Relaxed structures from a DFT study of the ligand transfer F* + Hhfac → hfac* + HF, which hands hfac to a top Hf atom (originally bonded to 6 F) on amorphous HfOF2

They can include metastable forms and reference structures, such as a clean host or a free molecule. Learned potentials proposed many of the starting structures, and made any amorphous part.

A slab (C5F58H2Hf26O28), relaxed in r2SCAN+rVV10 with the first 36 atoms held:
119
Lattice="11.8 0 0 0 11.8 0 0 0 27.5" pbc="T T F"
F 8.302 3.018 6
F 3.425 2.494 6.614
F 1.346 1.052 7.099
F 0.21 4.776 7.08
F 6.943 0.965 7.198
F 10.165 1.207 7.404
F 5.303 10.45 7.397
O 11.278 10.572 7.471
O 2.032 9.123 7.688
Hf 8.49 2.426 7.787
F 11.496 7.227 7.981
Hf 2.991 1.745 8.289
F 5.58 5.36 8.307
F 3.144 11.524 8.331
F 10.253 3.521 8.374
Hf 11.736 0.439 8.486
Hf 0.27 9.194 8.462
Hf 3.799 9.376 8.499
O 4.122 7.472 8.623
O 7.626 3.801 8.783
Hf 11.379 5.32 8.775
F 4.939 1.356 8.904
F 7.758 10.149 8.856
Hf 6.371 11.631 8.862
F 3.465 3.66 9.016
F 1.748 5.72 8.99
F 9.46 5.774 9.131
O 8.056 1.02 9.328
O 1.35 1.747 9.431
Hf 3.831 5.732 9.371
F 10.28 8.85 9.618
Hf 7.201 5.455 9.745
O 7.505 7.398 9.68
O 0.691 10.729 9.743
O 5.174 10.18 9.813
O 10.751 1.074 10.111
F 0.14 4.149 10.287
F 2.739 9.283 10.298
Hf 8.42 8.895 10.497
F 11.48 6.662 10.599
O 5.394 5.458 10.718
F 6.272 0.164 10.897
F 9.158 10.894 10.966
Hf 8.937 1.133 11.104
F 3.428 11.641 11.141
Hf 0.348 2.284 11.195
F 3.126 6.301 11.184
F 9.799 2.935 11.293
F 7.257 2.488 11.503
F 8.013 5.119 11.577
F 4.806 8.158 11.641
Hf 1.574 10.56 11.637
O 2.185 2.958 11.725
O 7.019 9.547 11.792
Hf 5.042 10.331 11.878
O 0.457 9.015 12.113
O 0.817 0.547 12.225
F 4.775 2.478 12.158
O 9.203 8.117 12.184
Hf 4.885 6.248 12.541
Hf 11.158 7.39 12.501
F 7.819 0.602 12.806
F 10.196 0.822 12.831
O 3.168 10.018 12.92
O 11.654 2.999 13.053
O 10.047 5.62 13.118
F 5.337 0.231 13.164
F 6.176 4.348 13.168
O 6.725 6.82 13.162
Hf 6.438 2.036 13.325
Hf 3.133 3.01 13.336
O 0.723 6.07 13.33
O 3.62 4.931 13.424
Hf 7.462 8.696 13.591
Hf 8.12 5.332 13.762
O 5.575 9.467 13.823
F 8.102 3.135 13.868
F 8.819 10.309 13.852
O 3.933 7.293 14.027
Hf 11.747 1.141 14.132
F 2.037 1.552 14.343
Hf 11.378 4.575 14.281
F 11.055 8.218 14.461
F 4.864 2.431 14.584
F 1.755 4.015 14.621
O 0.258 11.088 14.583
Hf 2.335 6.158 14.701
F 8.534 7.208 14.699
Hf 3.689 9.178 14.653
F 7.154 0.848 15.087
O 1.869 8.128 15.085
F 9.946 0.824 15.34
F 9.59 4.615 15.266
F 11.555 2.713 15.486
F 7.089 5.105 15.469
Hf 0.449 9.472 15.629
F 7.44 9.511 15.617
F 2.415 10.431 15.713
Hf 8.556 11.236 15.703
F 0.435 5.69 15.794
F 10.141 10.072 16.171
H 6.59 6.135 16.279
F 3.151 5.684 16.361
O 4.668 9.153 16.513
O 6.142 6.988 16.641
F 5.055 11.769 17.157
F 0.527 9.446 17.523
F 8.046 11.422 17.511
F 8.909 6.992 17.643
C 5.242 9.468 17.579
C 6.626 7.494 17.715
C 4.865 10.857 18.124
C 6.179 8.684 18.254
F 7.575 5.441 18.363
C 7.803 6.756 18.359
F 3.573 10.866 18.461
H 6.628 9.055 19.16
F 5.584 11.206 19.189
F 8.013 7.158 19.612

A slab (C5F58H2Hf26O28), relaxed in r2SCAN+rVV10 with the first 36 atoms held:
119
Lattice="11.8 0 0 0 11.8 0 0 0 27.5" pbc="T T F"
F 8.302 3.018 6
F 3.425 2.494 6.614
F 1.346 1.052 7.099
F 0.21 4.776 7.08
F 6.943 0.965 7.198
F 10.165 1.207 7.404
F 5.303 10.45 7.397
O 11.278 10.572 7.471
O 2.032 9.123 7.688
Hf 8.49 2.426 7.787
F 11.496 7.227 7.981
Hf 2.991 1.745 8.289
F 5.58 5.36 8.307
F 3.144 11.524 8.331
F 10.253 3.521 8.374
Hf 11.736 0.439 8.486
Hf 0.27 9.194 8.462
Hf 3.799 9.376 8.499
O 4.122 7.472 8.623
O 7.626 3.801 8.783
Hf 11.379 5.32 8.775
F 4.939 1.356 8.904
F 7.758 10.149 8.856
Hf 6.371 11.631 8.862
F 3.465 3.66 9.016
F 1.748 5.72 8.99
F 9.46 5.774 9.131
O 8.056 1.02 9.328
O 1.35 1.747 9.431
Hf 3.831 5.732 9.371
F 10.28 8.85 9.618
Hf 7.201 5.455 9.745
O 7.505 7.398 9.68
O 0.691 10.729 9.743
O 5.174 10.18 9.813
O 10.751 1.074 10.111
F 0.14 4.144 10.287
F 2.739 9.279 10.298
Hf 8.415 8.896 10.499
F 11.47 6.656 10.601
O 5.39 5.447 10.709
F 6.274 0.163 10.899
F 9.159 10.894 10.964
Hf 8.939 1.129 11.106
F 3.434 11.634 11.146
Hf 0.347 2.28 11.197
F 3.134 6.299 11.184
F 9.807 2.928 11.307
F 7.265 2.484 11.519
F 8 5.134 11.575
F 4.83 8.16 11.629
Hf 1.571 10.548 11.635
O 2.187 2.953 11.723
O 7.022 9.559 11.808
Hf 5.042 10.318 11.874
O 0.447 9.012 12.114
O 0.824 0.54 12.227
F 4.785 2.467 12.162
O 9.205 8.125 12.179
Hf 4.911 6.226 12.531
Hf 11.133 7.384 12.5
F 7.83 0.593 12.815
F 10.213 0.803 12.823
O 3.167 10.005 12.915
O 11.663 2.991 13.061
F 5.345 0.212 13.171
F 6.16 4.384 13.161
O 10.042 5.635 13.163
O 6.723 6.853 13.161
Hf 6.443 2.016 13.333
Hf 3.139 2.999 13.331
O 0.722 6.046 13.3
O 3.623 4.918 13.42
Hf 7.468 8.709 13.611
Hf 8.077 5.355 13.832
F 8.062 3.136 13.902
O 3.877 7.289 13.934
O 5.572 9.457 13.864
F 8.83 10.301 13.881
Hf 11.761 1.126 14.131
F 2.052 1.55 14.344
Hf 11.36 4.561 14.287
F 11.056 8.217 14.457
F 4.872 2.426 14.588
F 1.772 4.013 14.639
Hf 2.304 6.156 14.623
Hf 3.689 9.145 14.634
O 0.353 11.093 14.628
F 8.556 7.268 14.697
O 1.843 8.115 15.029
F 7.16 0.825 15.105
F 9.967 0.797 15.311
F 9.595 4.581 15.293
F 11.568 2.694 15.489
F 7.071 5.228 15.462
Hf 0.452 9.45 15.637
F 7.426 9.539 15.676
Hf 8.567 11.236 15.74
F 0.455 5.692 15.778
F 2.507 10.346 15.807
F 10.171 10.063 16.165
F 3.194 5.798 16.347
O 4.571 8.377 16.493
F 5.123 10.983 16.711
H 4.55 6.057 17.089
C 5.151 8.769 17.533
F 0.552 9.368 17.53
F 8.222 11.531 17.565
O 5.316 5.747 17.655
C 4.999 10.267 17.854
C 5.982 6.597 18.344
F 3.776 10.481 18.343
C 5.892 7.973 18.409
F 7.787 5.105 18.505
F 5.89 10.712 18.728
C 6.986 5.866 19.244
H 6.472 8.469 19.172
F 7.735 6.721 19.946
F 6.326 5.084 20.106

A slab (C5F58H2Hf26O28), relaxed in r2SCAN+rVV10 with the first 36 atoms held:
119
Lattice="11.8 0 0 0 11.8 0 0 0 27.5" pbc="T T F"
F 8.302 3.018 6
F 3.425 2.494 6.614
F 1.346 1.052 7.099
F 0.21 4.776 7.08
F 6.943 0.965 7.198
F 10.165 1.207 7.404
F 5.303 10.45 7.397
O 11.278 10.572 7.471
O 2.032 9.123 7.688
Hf 8.49 2.426 7.787
F 11.496 7.227 7.981
Hf 2.991 1.745 8.289
F 5.58 5.36 8.307
F 3.144 11.524 8.331
F 10.253 3.521 8.374
Hf 11.736 0.439 8.486
Hf 0.27 9.194 8.462
Hf 3.799 9.376 8.499
O 4.122 7.472 8.623
O 7.626 3.801 8.783
Hf 11.379 5.32 8.775
F 4.939 1.356 8.904
F 7.758 10.149 8.856
Hf 6.371 11.631 8.862
F 3.465 3.66 9.016
F 1.748 5.72 8.99
F 9.46 5.774 9.131
O 8.056 1.02 9.328
O 1.35 1.747 9.431
Hf 3.831 5.732 9.371
F 10.28 8.85 9.618
Hf 7.201 5.455 9.745
O 7.505 7.398 9.68
O 0.691 10.729 9.743
O 5.174 10.18 9.813
O 10.751 1.074 10.111
F 0.137 4.146 10.287
F 2.737 9.285 10.302
Hf 8.419 8.893 10.499
F 11.474 6.661 10.602
O 5.386 5.463 10.723
F 6.272 0.167 10.897
F 9.158 10.895 10.965
Hf 8.947 1.131 11.099
F 3.434 11.643 11.136
Hf 0.338 2.284 11.197
F 3.115 6.318 11.176
F 9.818 2.93 11.303
F 7.263 2.491 11.471
F 7.991 5.122 11.577
F 4.784 8.185 11.626
Hf 1.569 10.555 11.635
O 2.178 2.983 11.704
O 7.015 9.553 11.792
Hf 5.047 10.345 11.877
O 0.452 9.021 12.121
O 0.827 0.547 12.23
F 4.777 2.49 12.161
O 9.201 8.125 12.183
Hf 4.874 6.291 12.53
Hf 11.146 7.381 12.507
F 7.83 0.621 12.798
F 10.216 0.802 12.825
O 3.158 10.063 12.946
O 11.67 2.991 13.061
F 5.36 0.244 13.158
F 6.188 4.278 13.198
O 10.049 5.638 13.155
O 6.708 6.826 13.153
Hf 6.474 2.078 13.301
Hf 3.125 3.035 13.305
O 0.727 6.066 13.32
O 3.64 4.947 13.42
Hf 7.453 8.699 13.598
F 8.156 3.122 13.839
Hf 8.09 5.344 13.833
O 5.562 9.46 13.818
F 8.801 10.321 13.857
O 3.91 7.328 14.007
Hf 11.762 1.132 14.136
F 2.077 1.55 14.33
Hf 11.375 4.576 14.284
F 11.038 8.23 14.462
F 4.826 2.303 14.592
F 1.771 4.02 14.618
Hf 2.331 6.17 14.689
F 8.536 7.26 14.693
Hf 3.675 9.203 14.655
O 0.324 11.1 14.655
O 1.847 8.138 15.045
F 7.159 0.893 15.068
F 9.95 0.823 15.316
F 9.614 4.588 15.291
H 4.624 0.659 15.391
F 11.594 2.688 15.493
F 7.095 5.145 15.452
F 7.401 9.559 15.634
Hf 0.427 9.443 15.657
Hf 8.548 11.252 15.707
F 0.438 5.699 15.785
F 2.415 10.326 15.898
O 4.675 11.597 15.858
F 10.124 10.099 16.189
F 3.126 5.723 16.364
O 4.727 8.877 16.517
F 3.54 1.943 17.137
C 4.733 11.737 17.167
F 5.699 2.077 17.311
F 7.988 11.548 17.489
F 0.461 9.329 17.551
C 5.016 9.345 17.626
C 4.627 1.372 17.68
C 4.914 10.701 18.027
F 5.358 7.102 18.306
C 5.583 8.352 18.662
F 6.905 8.556 18.754
F 4.518 1.414 19.002
H 5.041 10.934 19.073
F 5.041 8.573 19.868

A slab (C5F57HHf26O28), relaxed in r2SCAN+rVV10 with the first 36 atoms held:
117
Lattice="11.8 0 0 0 11.8 0 0 0 27.5" pbc="T T F"
F 8.302 3.018 6
F 3.425 2.494 6.614
F 1.346 1.052 7.099
F 0.21 4.776 7.08
F 6.943 0.965 7.198
F 10.165 1.207 7.404
F 5.303 10.45 7.397
O 11.278 10.572 7.471
O 2.032 9.123 7.688
Hf 8.49 2.426 7.787
F 11.496 7.227 7.981
Hf 2.991 1.745 8.289
F 5.58 5.36 8.307
F 3.144 11.524 8.331
F 10.253 3.521 8.374
Hf 11.736 0.439 8.486
Hf 0.27 9.194 8.462
Hf 3.799 9.376 8.499
O 4.122 7.472 8.623
O 7.626 3.801 8.783
Hf 11.379 5.32 8.775
F 4.939 1.356 8.904
F 7.758 10.149 8.856
Hf 6.371 11.631 8.862
F 3.465 3.66 9.016
F 1.748 5.72 8.99
F 9.46 5.774 9.131
O 8.056 1.02 9.328
O 1.35 1.747 9.431
Hf 3.831 5.732 9.371
F 10.28 8.85 9.618
Hf 7.201 5.455 9.745
O 7.505 7.398 9.68
O 0.691 10.729 9.743
O 5.174 10.18 9.813
O 10.751 1.074 10.111
F 0.136 4.152 10.289
F 2.742 9.286 10.304
Hf 8.423 8.903 10.459
F 11.449 6.667 10.618
O 5.383 5.45 10.715
F 6.287 0.155 10.903
F 9.149 10.89 10.968
Hf 8.929 1.131 11.118
Hf 0.344 2.281 11.19
F 3.116 6.317 11.177
F 3.446 11.633 11.156
F 9.786 2.931 11.292
F 7.252 2.457 11.523
F 7.999 5.104 11.564
Hf 1.577 10.551 11.649
O 2.179 2.964 11.72
F 4.801 8.164 11.656
O 7.004 9.549 11.741
Hf 5.034 10.334 11.882
O 0.446 9.02 12.123
O 0.851 0.554 12.212
F 4.773 2.433 12.168
O 9.188 8.183 12.194
Hf 4.859 6.234 12.531
Hf 11.145 7.389 12.527
F 10.246 0.762 12.765
F 7.854 0.593 12.862
O 3.182 10.008 12.942
O 11.631 2.997 13.045
O 6.704 6.77 13.117
F 5.37 0.199 13.184
F 6.166 4.289 13.18
O 10.019 5.67 13.183
Hf 3.134 3.004 13.327
O 0.708 6.072 13.318
Hf 6.444 2.024 13.358
O 3.603 4.927 13.407
Hf 7.437 8.626 13.475
Hf 8.066 5.306 13.846
F 8.116 3.12 13.875
O 5.607 9.431 13.867
O 3.934 7.28 14.038
Hf 11.76 1.146 14.114
F 2.049 1.559 14.34
Hf 11.359 4.572 14.286
F 11.025 8.273 14.477
F 8.279 10.212 14.451
F 4.844 2.405 14.59
F 1.737 4.02 14.591
O 0.358 11.104 14.577
Hf 2.318 6.155 14.688
F 8.472 7.292 14.71
Hf 3.709 9.152 14.677
O 1.848 8.139 15.035
F 7.135 0.934 15.181
F 9.942 0.893 15.196
F 9.595 4.573 15.295
F 11.592 2.708 15.483
F 7.068 5.181 15.467
Hf 0.457 9.494 15.63
F 0.432 5.699 15.784
F 2.492 10.377 15.817
Hf 8.568 11.519 16.07
F 10.163 10.285 16.181
F 3.152 5.627 16.319
O 4.73 8.922 16.555
O 7.344 10.132 17.035
F 0.45 9.48 17.525
F 8.634 0.702 17.673
F 2.63 7.866 17.747
C 4.863 8.675 17.774
C 7.119 9.61 18.176
C 3.68 8.031 18.535
C 5.987 8.928 18.566
F 9.396 9.992 18.722
F 4.041 6.848 19.041
C 8.195 9.808 19.267
H 5.951 8.578 19.588
F 3.327 8.83 19.554
F 7.888 10.883 20.003
F 8.26 8.751 20.08

A slab (C5F57HHf26O28), relaxed in r2SCAN+rVV10 with the first 36 atoms held:
117
Lattice="11.8 0 0 0 11.8 0 0 0 32.5" pbc="T T F"
F 8.302 3.018 6
F 3.425 2.494 6.614
F 1.346 1.052 7.099
F 0.21 4.776 7.08
F 6.943 0.965 7.198
F 10.165 1.207 7.404
F 5.303 10.45 7.397
O 11.278 10.572 7.471
O 2.032 9.123 7.688
Hf 8.49 2.426 7.787
F 11.496 7.227 7.981
Hf 2.991 1.745 8.289
F 5.58 5.36 8.307
F 3.144 11.524 8.331
F 10.253 3.521 8.374
Hf 11.736 0.439 8.486
Hf 0.27 9.194 8.462
Hf 3.799 9.376 8.499
O 4.122 7.472 8.623
O 7.626 3.801 8.783
Hf 11.379 5.32 8.775
F 4.939 1.356 8.904
F 7.758 10.149 8.856
Hf 6.371 11.631 8.862
F 3.465 3.66 9.016
F 1.748 5.72 8.99
F 9.46 5.774 9.131
O 8.056 1.02 9.328
O 1.35 1.747 9.431
Hf 3.831 5.732 9.371
F 10.28 8.85 9.618
Hf 7.201 5.455 9.745
O 7.505 7.398 9.68
O 0.691 10.729 9.743
O 5.174 10.18 9.813
O 10.751 1.074 10.111
F 0.128 4.13 10.291
F 2.73 9.264 10.293
Hf 8.412 8.901 10.492
F 11.497 6.662 10.569
O 5.388 5.484 10.724
F 6.267 0.174 10.894
F 9.146 10.902 10.958
Hf 8.938 1.145 11.105
F 3.431 11.639 11.103
Hf 0.347 2.267 11.222
F 3.124 6.314 11.185
F 9.813 2.935 11.32
F 7.232 2.51 11.471
F 8.002 5.132 11.57
Hf 1.573 10.551 11.617
O 2.169 2.962 11.749
F 4.768 8.188 11.689
O 7.019 9.559 11.789
Hf 5.071 10.365 11.866
O 0.447 9.026 12.149
F 4.741 2.507 12.166
O 9.205 8.148 12.186
O 0.835 0.512 12.269
Hf 11.145 7.361 12.464
Hf 4.879 6.261 12.561
F 7.823 0.653 12.791
F 10.249 0.772 12.773
O 3.169 10.083 12.909
O 11.663 2.955 13.096
F 6.135 4.38 13.147
O 10.062 5.618 13.119
O 6.716 6.857 13.145
F 5.353 0.256 13.157
Hf 6.43 2.08 13.306
O 0.732 6.099 13.324
Hf 3.11 3.051 13.369
O 3.569 4.98 13.45
Hf 7.495 8.708 13.603
F 8.094 3.167 13.824
Hf 8.078 5.358 13.809
O 5.604 9.486 13.836
F 8.711 10.419 13.93
O 3.973 7.292 14.126
Hf 11.74 1.088 14.167
Hf 11.367 4.575 14.281
F 2.026 1.596 14.37
F 10.945 8.153 14.419
F 4.853 2.461 14.578
Hf 3.719 9.226 14.575
F 1.723 4.069 14.669
Hf 2.302 6.24 14.72
F 8.56 7.233 14.675
O 0.536 11.099 14.841
F 7.197 0.94 15.075
O 1.846 8.307 15.079
F 9.924 0.638 15.176
F 9.607 4.595 15.274
F 7.078 5.155 15.425
F 11.512 2.641 15.501
Hf 0.223 9.388 15.633
F 7.462 9.417 15.666
F 0.368 5.788 15.768
Hf 8.403 11.234 15.845
F 10.014 9.954 16.148
F 3.756 10.248 16.19
F 3.01 5.775 16.42
O 6.793 11.325 17.212
F 0.547 9.401 17.493
O 9.274 0.23 17.588
F 4.345 0.702 17.854
C 6.571 0.12 18.305
C 8.846 0.745 18.664
C 5.104 0.082 18.757
F 10.59 2.307 18.81
F 4.698 10.621 18.882
C 7.527 0.762 19.086
C 9.956 1.371 19.518
F 10.838 0.431 19.868
F 4.942 0.697 19.936
H 7.251 1.234 20.014
F 9.47 1.933 20.63

A slab (C5F57HHf26O28), relaxed in r2SCAN+rVV10 with the first 36 atoms held:
117
Lattice="11.8 0 0 0 11.8 0 0 0 32.5" pbc="T T F"
F 8.302 3.018 6
F 3.425 2.494 6.614
F 1.346 1.052 7.099
F 0.21 4.776 7.08
F 6.943 0.965 7.198
F 10.165 1.207 7.404
F 5.303 10.45 7.397
O 11.278 10.572 7.471
O 2.032 9.123 7.688
Hf 8.49 2.426 7.787
F 11.496 7.227 7.981
Hf 2.991 1.745 8.289
F 5.58 5.36 8.307
F 3.144 11.524 8.331
F 10.253 3.521 8.374
Hf 11.736 0.439 8.486
Hf 0.27 9.194 8.462
Hf 3.799 9.376 8.499
O 4.122 7.472 8.623
O 7.626 3.801 8.783
Hf 11.379 5.32 8.775
F 4.939 1.356 8.904
F 7.758 10.149 8.856
Hf 6.371 11.631 8.862
F 3.465 3.66 9.016
F 1.748 5.72 8.99
F 9.46 5.774 9.131
O 8.056 1.02 9.328
O 1.35 1.747 9.431
Hf 3.831 5.732 9.371
F 10.28 8.85 9.618
Hf 7.201 5.455 9.745
O 7.505 7.398 9.68
O 0.691 10.729 9.743
O 5.174 10.18 9.813
O 10.751 1.074 10.111
F 0.134 4.147 10.289
F 2.738 9.282 10.306
Hf 8.419 8.899 10.479
F 11.479 6.669 10.592
O 5.387 5.475 10.722
F 6.271 0.163 10.897
F 9.156 10.9 10.961
Hf 8.935 1.138 11.102
Hf 0.344 2.28 11.195
F 3.119 6.325 11.178
F 3.431 11.618 11.162
F 9.8 2.934 11.297
F 7.242 2.49 11.473
F 8.006 5.106 11.563
Hf 1.576 10.552 11.641
O 2.175 2.965 11.716
F 4.773 8.176 11.653
O 7.019 9.545 11.769
Hf 5.06 10.332 11.885
F 4.746 2.479 12.134
O 0.455 9.021 12.123
O 0.818 0.538 12.23
O 9.203 8.135 12.174
Hf 4.875 6.278 12.543
Hf 11.152 7.377 12.497
F 7.813 0.624 12.799
F 10.201 0.803 12.826
O 3.18 10.027 12.983
O 11.649 2.991 13.053
F 6.154 4.325 13.147
O 10.054 5.63 13.127
O 6.728 6.817 13.115
F 5.336 0.235 13.158
Hf 6.416 2.065 13.296
Hf 3.118 3.036 13.328
O 0.729 6.075 13.305
O 3.595 4.967 13.402
Hf 7.492 8.65 13.554
F 8.097 3.119 13.842
Hf 8.086 5.315 13.804
O 5.609 9.449 13.81
F 8.809 10.362 13.798
Hf 11.743 1.145 14.134
O 4.003 7.307 14.122
F 2.036 1.569 14.332
Hf 11.37 4.581 14.271
F 11.022 8.251 14.453
F 4.835 2.44 14.561
F 1.737 4.031 14.605
Hf 2.327 6.185 14.677
F 8.57 7.21 14.654
Hf 3.742 9.218 14.69
O 0.301 11.113 14.65
O 1.858 8.167 14.97
F 7.119 0.88 15.055
F 9.898 0.833 15.312
F 9.597 4.572 15.262
F 7.069 5.169 15.418
F 11.561 2.697 15.491
Hf 0.447 9.447 15.614
F 7.537 9.422 15.576
Hf 8.506 11.23 15.594
F 0.414 5.736 15.762
F 2.446 10.358 15.865
F 10.09 10.165 16.195
F 3.059 5.63 16.347
O 5.074 10.108 16.372
F 3.616 8.13 17.051
O 7.705 11.448 17.414
F 0.446 9.285 17.506
C 5.095 9.875 17.591
C 4.098 8.821 18.117
C 7.061 11.157 18.481
C 5.9 10.444 18.608
F 3.079 9.391 18.744
F 4.676 7.947 18.932
H 5.596 10.219 19.621
F 7.907 1.195 19.668
C 7.775 11.668 19.74
F 8.995 11.127 19.811
F 7.115 11.37 20.861

A slab (C5F57HHf26O28), relaxed in r2SCAN+rVV10 with the first 36 atoms held:
117
Lattice="11.8 0 0 0 11.8 0 0 0 32.5" pbc="T T F"
F 8.302 3.018 6
F 3.425 2.494 6.614
F 1.346 1.052 7.099
F 0.21 4.776 7.08
F 6.943 0.965 7.198
F 10.165 1.207 7.404
F 5.303 10.45 7.397
O 11.278 10.572 7.471
O 2.032 9.123 7.688
Hf 8.49 2.426 7.787
F 11.496 7.227 7.981
Hf 2.991 1.745 8.289
F 5.58 5.36 8.307
F 3.144 11.524 8.331
F 10.253 3.521 8.374
Hf 11.736 0.439 8.486
Hf 0.27 9.194 8.462
Hf 3.799 9.376 8.499
O 4.122 7.472 8.623
O 7.626 3.801 8.783
Hf 11.379 5.32 8.775
F 4.939 1.356 8.904
F 7.758 10.149 8.856
Hf 6.371 11.631 8.862
F 3.465 3.66 9.016
F 1.748 5.72 8.99
F 9.46 5.774 9.131
O 8.056 1.02 9.328
O 1.35 1.747 9.431
Hf 3.831 5.732 9.371
F 10.28 8.85 9.618
Hf 7.201 5.455 9.745
O 7.505 7.398 9.68
O 0.691 10.729 9.743
O 5.174 10.18 9.813
O 10.751 1.074 10.111
F 0.127 4.131 10.291
F 2.728 9.258 10.293
Hf 8.414 8.899 10.492
F 11.486 6.656 10.581
O 5.388 5.482 10.721
F 6.266 0.178 10.896
F 9.162 10.899 10.959
Hf 8.94 1.134 11.11
F 3.42 11.629 11.099
Hf 0.347 2.271 11.217
F 3.125 6.308 11.186
F 9.813 2.928 11.328
F 7.248 2.496 11.512
F 7.998 5.127 11.572
Hf 1.568 10.54 11.617
O 2.176 2.957 11.739
F 4.775 8.176 11.665
O 7.028 9.58 11.786
Hf 5.055 10.345 11.857
O 0.438 9.018 12.147
F 4.757 2.516 12.166
O 9.205 8.148 12.183
O 0.838 0.511 12.259
Hf 11.133 7.36 12.476
Hf 4.892 6.257 12.562
F 7.83 0.615 12.813
F 10.251 0.79 12.786
O 3.155 10.066 12.905
F 5.301 0.239 13.136
O 11.68 2.954 13.095
O 10.046 5.62 13.141
O 6.725 6.881 13.14
F 6.123 4.435 13.152
Hf 6.41 2.016 13.315
O 0.72 6.096 13.338
Hf 3.114 3.057 13.358
O 3.562 4.982 13.444
Hf 7.493 8.737 13.6
Hf 8.056 5.37 13.827
O 5.58 9.473 13.797
F 8.001 3.131 13.921
F 8.811 10.367 13.976
O 3.973 7.286 14.122
Hf 11.785 1.073 14.151
Hf 11.358 4.565 14.29
F 2.055 1.588 14.364
F 10.941 8.177 14.436
F 4.854 2.455 14.581
Hf 3.718 9.219 14.575
F 1.725 4.059 14.667
Hf 2.303 6.23 14.718
F 8.548 7.262 14.686
O 0.604 11.076 14.815
F 7.049 0.71 15.074
O 1.853 8.295 15.092
F 10.043 0.529 15.189
F 9.59 4.565 15.274
F 7.061 5.216 15.447
F 11.52 2.619 15.492
Hf 0.251 9.392 15.641
F 7.354 9.522 15.608
F 0.363 5.766 15.777
Hf 8.459 11.243 15.88
F 3.834 10.242 16.19
F 10.069 10.012 16.276
F 3.008 5.762 16.418
O 8.658 1.193 17.094
F 0.633 9.444 17.491
F 7.935 3.783 17.751
O 7.778 10.658 17.774
C 8.375 1.541 18.27
F 9.957 3.277 18.35
C 8.663 3.021 18.561
C 7.582 11.19 18.911
C 7.841 0.706 19.249
F 5.788 9.806 19.519
F 8.37 3.339 19.829
C 6.985 10.221 19.938
F 7.78 9.158 20.077
H 7.632 1.075 20.239
F 6.838 10.799 21.135

A slab (C5F57HHf26O28), relaxed in r2SCAN+rVV10 with the first 36 atoms held:
117
Lattice="11.8 0 0 0 11.8 0 0 0 32.5" pbc="T T F"
F 8.302 3.018 6
F 3.425 2.494 6.614
F 1.346 1.052 7.099
F 0.21 4.776 7.08
F 6.943 0.965 7.198
F 10.165 1.207 7.404
F 5.303 10.45 7.397
O 11.278 10.572 7.471
O 2.032 9.123 7.688
Hf 8.49 2.426 7.787
F 11.496 7.227 7.981
Hf 2.991 1.745 8.289
F 5.58 5.36 8.307
F 3.144 11.524 8.331
F 10.253 3.521 8.374
Hf 11.736 0.439 8.486
Hf 0.27 9.194 8.462
Hf 3.799 9.376 8.499
O 4.122 7.472 8.623
O 7.626 3.801 8.783
Hf 11.379 5.32 8.775
F 4.939 1.356 8.904
F 7.758 10.149 8.856
Hf 6.371 11.631 8.862
F 3.465 3.66 9.016
F 1.748 5.72 8.99
F 9.46 5.774 9.131
O 8.056 1.02 9.328
O 1.35 1.747 9.431
Hf 3.831 5.732 9.371
F 10.28 8.85 9.618
Hf 7.201 5.455 9.745
O 7.505 7.398 9.68
O 0.691 10.729 9.743
O 5.174 10.18 9.813
O 10.751 1.074 10.111
F 0.13 4.133 10.29
F 2.733 9.271 10.298
Hf 8.416 8.905 10.468
F 11.484 6.667 10.574
O 5.383 5.477 10.72
F 6.258 0.173 10.891
F 9.149 10.897 10.961
Hf 8.937 1.144 11.113
F 3.433 11.64 11.107
Hf 0.351 2.269 11.225
F 3.117 6.313 11.183
F 9.816 2.931 11.319
F 7.241 2.489 11.477
F 8.002 5.131 11.565
Hf 1.57 10.558 11.624
F 4.776 8.196 11.683
O 2.169 2.96 11.759
O 7.009 9.561 11.758
Hf 5.057 10.371 11.867
O 0.441 9.034 12.148
F 4.744 2.482 12.181
O 9.19 8.176 12.189
O 0.829 0.516 12.27
Hf 11.142 7.368 12.473
Hf 4.857 6.247 12.551
F 7.829 0.618 12.788
F 10.239 0.751 12.796
O 3.175 10.095 12.926
O 11.647 2.961 13.094
O 10.043 5.649 13.139
O 6.697 6.826 13.127
F 5.37 0.236 13.168
F 6.14 4.352 13.151
Hf 6.453 2.073 13.332
O 0.721 6.103 13.314
Hf 3.119 3.042 13.378
O 3.574 4.971 13.462
Hf 7.461 8.685 13.525
F 8.143 3.193 13.77
Hf 8.068 5.351 13.817
O 5.618 9.46 13.869
O 3.914 7.307 14.05
Hf 11.73 1.105 14.183
Hf 11.358 4.579 14.288
F 8.372 10.36 14.29
F 2.017 1.607 14.379
F 10.94 8.155 14.42
F 4.848 2.446 14.583
Hf 3.704 9.215 14.592
F 1.715 4.083 14.662
Hf 2.284 6.254 14.715
F 8.485 7.291 14.707
O 0.545 11.117 14.833
F 7.235 1.087 15.061
O 1.835 8.327 15.096
F 9.941 0.706 15.232
F 9.6 4.615 15.285
F 7.069 5.125 15.426
F 11.522 2.683 15.503
Hf 0.182 9.426 15.65
F 0.365 5.799 15.765
F 10.027 10.01 16.119
Hf 8.404 11.459 16.128
F 5.618 7.571 16.211
F 3.873 10.226 16.222
F 3.031 5.818 16.407
O 7.367 9.647 16.519
O 6.75 0.281 17.333
C 6.222 7.81 17.416
F 7.311 7.062 17.483
C 6.568 9.296 17.458
F 0.601 9.442 17.488
F 9.267 0.068 17.754
F 4.252 1.23 18.135
C 6.031 11.502 18.181
F 5.376 7.446 18.369
C 5.955 10.119 18.374
C 5.112 0.645 18.972
H 5.277 9.708 19.103
F 5.838 1.592 19.57
F 4.418 11.79 19.908
